Relaxed surfaces of NbIn7Sb8 (F-43m)

Miller indices refer to the conventional cell with roughly a = 13.0 Å. A slab's termination, or an adsorbate's site, needn't be the most stable one. Unless it was free, the lattice is the bulk crystal's, which may come from another functional.

A (100) slab with C added as an adsorbate (1 C, 14 In, 2 Nb and 16 Sb atoms), relaxed in RPBE with the first 22 atoms held:
33
Lattice="9.4607 0 0 0 9.4607 0 0 0 28.1516" pbc="T T F"
Sb 2.414 0.102 7.671
Sb 7.046 9.359 7.671
Sb 2.549 4 7.82
Sb 6.912 5.461 7.82
In 6.46 2.574 8.228
In 3 6.886 8.228
Nb 4.73 4.73 9.283
In 0 0 9.359
In 0 4.73 9.394
In 4.73 0 9.575
Sb 9.447 2.351 11.092
Sb 4.706 2.582 11.111
Sb 4.755 6.878 11.111
Sb 0.013 7.11 11.092
In 2.306 2.382 12.847
In 7.119 2.427 12.802
In 2.341 7.033 12.802
In 7.155 7.078 12.847
Sb 7.307 0.029 14.539
Sb 2.153 9.431 14.539
Sb 2.38 4.712 14.555
Sb 7.081 4.749 14.555
In 4.795 0.099 15.889
In 9.425 4.24 16.22
In 4.741 4.709 16.264
Nb 9.438 0.25 16.418
C 9.041 2.061 16.96
Sb 0.217 6.996 17.785
Sb 4.829 2.269 17.922
Sb 4.554 7.251 17.921
In 2.487 0.03 18.022
In 7.209 8.212 18.068
Sb 7.652 1.673 18.61

A (100) slab (14 In, 2 Nb and 16 Sb atoms), relaxed in RPBE with the first 22 atoms held:
32
Lattice="9.4607 0 0 0 9.4607 0 0 0 28.1516" pbc="T T F"
Sb 2.414 0.102 7.671
Sb 7.046 9.359 7.671
Sb 2.549 4 7.82
Sb 6.912 5.461 7.82
In 6.46 2.574 8.228
In 3 6.886 8.228
Nb 4.73 4.73 9.283
In 0 0 9.359
In 0 4.73 9.394
In 4.73 0 9.575
Sb 9.447 2.351 11.092
Sb 4.706 2.582 11.111
Sb 4.755 6.878 11.111
Sb 0.013 7.11 11.092
In 2.306 2.382 12.847
In 7.119 2.427 12.802
In 2.341 7.033 12.802
In 7.155 7.078 12.847
Sb 7.307 0.029 14.539
Sb 2.153 9.431 14.539
Sb 2.38 4.712 14.555
Sb 7.081 4.749 14.555
In 4.73 0.003 16.086
In -0.001 4.737 16.252
In 4.731 4.744 16.288
Nb 0.002 0.006 16.358
In 2.147 1.749 17.398
In 7.31 7.735 17.425
Sb 8.713 2.184 17.816
Sb 0.734 7.285 17.823
Sb 4.822 2.332 17.979
Sb 4.638 7.147 17.991
